Relaxed surfaces of Y3ScO6 (R-3)

Miller indices refer to the conventional cell with roughly a = 9.5 Å, c = 10.8 Å. A slab's termination, or an adsorbate's site, needn't be the most stable one. Unless it was free, the lattice is the bulk crystal's, which may come from another functional.

A (10-11) slab (48 O, 8 Sc and 24 Y atoms), relaxed in r2SCAN with the first 34 atoms held:
80
Lattice="9.1147 0 0 0 9.4435 0 0 0 28.4076" pbc="T T F"
O 0.901 3.605 11.988
O 5.459 8.327 11.988
Y 0.033 1.455 12.097
O 7.295 2.876 12.091
Y 4.59 6.177 12.097
O 2.737 7.597 12.091
Sc 3.72 0 12.545
Sc 8.278 4.722 12.545
O 4.703 1.846 13
Y 2.851 3.267 12.994
O 0.146 6.568 13
Y 7.408 7.988 12.994
O 1.982 1.117 13.103
O 6.539 5.839 13.103
O 7.962 0.614 13.817
O 3.405 5.336 13.817
Y 6.505 2.327 14.204
Y 1.948 7.048 14.204
O 8.104 3.993 14.55
O 3.546 8.714 14.55
O 2.361 3.1 15.216
O 6.918 7.821 15.216
Y 2.108 0.872 15.421
Y 6.666 5.593 15.421
O 5.382 3.714 15.576
O 0.824 8.436 15.576
Sc 8.11 0 15.822
Sc 3.553 4.722 15.822
O 6.282 1.008 16.069
O 1.725 5.729 16.069
Y 0.44 3.85 16.223
Y 4.998 8.572 16.223
O 0.188 1.622 16.429
O 4.745 6.344 16.429
O 0.069 5.331 7.931
Y 1.735 6.901 7.861
O 3.379 8.5 8.04
O 2.693 3.07 8.749
O 7.086 7.828 8.658
Y 7.15 5.682 8.906
Y 2.355 0.86 8.957
O 0.871 8.391 8.999
O 5.842 3.84 9.089
Sc 4.015 4.559 9.394
Sc 8.177 9.368 9.4
Y 5.109 8.478 9.519
Y 0.815 3.92 9.554
O 2.221 5.783 9.585
O 6.459 0.801 9.666
O 0.363 1.642 9.744
O 5.049 6.302 9.865
O 3.743 0.692 10.541
O 8.46 5.461 10.607
Y 5.583 2.349 10.819
Y 0.932 7.115 10.975
O 4.071 4.075 11.299
O 8.627 8.829 11.309
O 3.576 0.725 17.016
O 8.16 5.489 17.018
Y 5.166 2.387 17.378
Y 0.702 7.176 17.549
O 3.638 4.062 17.815
O 8.237 8.893 17.847
O 5.136 8.325 18.527
O 2.583 7.51 18.597
Y 8.734 1.506 18.743
O 6.812 3.102 18.748
O 0.491 3.65 18.666
Y 4.35 6.126 18.676
Sc 7.937 5 18.932
Sc 3.271 9.391 18.854
O 1.66 1.075 19.412
O 4.365 1.619 19.408
O 8.838 6.676 19.45
Y 2.596 3.114 19.516
O 6.273 5.972 19.579
Y 7.113 8.113 19.55
O 7.276 0.794 20.339
Y 5.795 2.569 20.565
O 4.115 3.966 20.725

A (21-34) slab (96 O, 16 Sc and 48 Y atoms), relaxed in r2SCAN with the first 64 atoms held:
160
Lattice="6.5623 0 0 0.465 20.9661 0 0 0 30.6341" pbc="T T F"
Sc 6.097 4.555 12.242
Sc 3.049 15.038 12.242
O 6.669 19.171 12.221
O 3.462 8.544 12.269
O 5.99 10.905 12.263
O 3.452 12.939 12.346
Y 2.324 2.877 12.372
O 5.06 15.726 12.494
O 0.08 2.563 12.638
Y 5.77 8.658 12.596
O 1.53 5 12.734
Y 1.302 12.149 12.721
Y 4.563 11.698 13.813
O 4.335 18.846 13.8
O 5.32 0.317 13.896
Y 6.657 15.188 13.939
O 0.805 8.12 14.04
Y 3.076 0.003 14.162
O 2.413 10.908 14.188
O 3.229 2.314 14.319
O 5.758 4.675 14.313
Sc 2.816 8.808 14.292
O 6.437 12.942 14.271
O 2.403 15.303 14.265
Sc 6.33 19.291 14.292
O 3.22 6.709 14.396
Y 2.556 17.614 14.422
O 4.827 9.496 14.544
Y 5.538 2.429 14.646
O 6.875 17.3 14.688
Y 1.07 5.919 14.771
O 1.762 19.736 14.784
Y 4.33 5.468 15.863
O 4.103 12.617 15.85
O 5.553 15.053 15.946
Y 6.424 8.958 15.989
O 0.573 1.891 16.09
O 2.18 4.678 16.238
Y 3.308 14.74 16.212
Sc 2.584 2.579 16.342
O 6.204 6.712 16.321
O 2.171 9.073 16.315
Sc 6.097 13.062 16.342
O 2.987 0.48 16.446
O 3.462 17.051 16.369
O 5.99 19.412 16.363
Y 2.324 11.384 16.472
O 4.595 3.267 16.594
O 6.642 11.07 16.738
Y 5.77 17.165 16.696
O 1.53 13.507 16.834
Y 1.302 20.656 16.821
O 3.87 6.387 17.9
Y 4.563 20.205 17.913
Y 6.192 2.729 18.039
O 5.32 8.824 17.996
O 0.805 16.627 18.14
Y 3.076 8.51 18.262
O 2.413 19.415 18.288
O 5.972 0.482 18.371
O 1.938 2.844 18.365
Sc 5.865 6.832 18.392
O 5.758 13.182 18.413
Sc 2.816 17.315 18.392
O 4.512 16.635 7.693
Y 4.717 9.258 7.894
O 5.967 19.006 7.851
O 1.152 5.78 8.026
O 6.363 10.802 8.036
Y 0.615 12.78 8.149
Y 3.789 18.806 8.108
O 6.177 2.279 8.228
O 2.718 8.61 8.154
O 2.709 13.191 8.156
Sc 6.434 17.092 8.196
O 3.928 20.962 8.236
Sc 2.999 6.459 8.392
O 5.013 7.273 8.428
O 0.525 15.026 8.422
Y 2.848 15.443 8.392
Y 5.705 0.193 8.541
O 3.458 4.484 8.469
O 1.929 17.509 8.533
Y 1.305 3.664 8.628
Y 4.618 3.183 9.67
Y 6.616 6.625 9.725
O 4.271 10.353 9.776
O 5.808 12.834 9.868
O 1.261 20.557 9.947
O 2.43 2.379 10.11
Y 3.571 12.493 10.062
Sc 2.796 0.354 10.15
O 6.485 4.402 10.183
Sc 6.261 10.751 10.198
O 6.228 17.129 10.208
O 2.35 6.84 10.273
Y 2.474 9.099 10.31
O 3.707 14.833 10.257
O 3.671 19.094 10.287
O 4.825 0.923 10.456
O 0.244 8.826 10.529
O 1.665 11.386 10.501
Y 6.014 14.928 10.563
Y 1.518 18.417 10.655
O 4.121 4.091 11.757
O 5.558 6.548 11.843
Y 4.783 17.939 11.781
Y 6.436 0.463 11.893
O 1.045 14.361 11.982
Y 3.325 6.219 12.137
O 2.634 17.132 12.136
O 2.165 0.545 12.234
O 3.234 10.842 18.401
Y 2.075 5.168 18.497
O 3.231 15.221 18.499
Y 5.526 10.924 18.741
O 4.82 17.992 18.652
O 6.404 4.839 18.791
O 1.278 7.296 18.878
Y 1.082 14.414 18.853
Y 4.347 13.936 19.979
O 3.735 0.001 20.133
O 5.156 2.561 20.105
Y 6.413 17.426 20.071
O 0.575 10.464 20.178
Y 2.926 2.288 20.324
O 2.194 13.259 20.347
Sc 5.702 0.637 20.436
O 3.05 4.547 20.361
O 6.199 15.224 20.427
O 2.157 17.52 20.377
O 5.478 6.985 20.451
O 2.97 9.008 20.524
Sc 2.604 11.033 20.484
Y 2.293 19.86 20.572
O 4.603 11.796 20.687
O 6.619 19.519 20.766
O 1.129 1.034 20.858
Y 5.347 4.762 20.91
Y 0.782 8.205 20.965
Y 4.095 7.723 22.006
Y 6.257 11.194 22.093
O 3.936 14.844 22.102
O 0.387 4.114 22.206
Sc 2.401 4.928 22.242
O 1.942 6.903 22.165
Y 3.017 16.911 22.242
O 5.34 17.328 22.212
O 5.785 9.108 22.406
O 1.937 11.392 22.399
Sc 5.994 15.261 22.439
O 2.681 2.777 22.48
Y 2.076 13.548 22.526
O 3.156 19.162 22.478
Y 5.25 19.573 22.485
O 5.6 0.586 22.599
O 4.248 5.607 22.608
Y 0.683 2.129 22.741
O 6.46 13.348 22.784
O 1.353 15.718 22.941
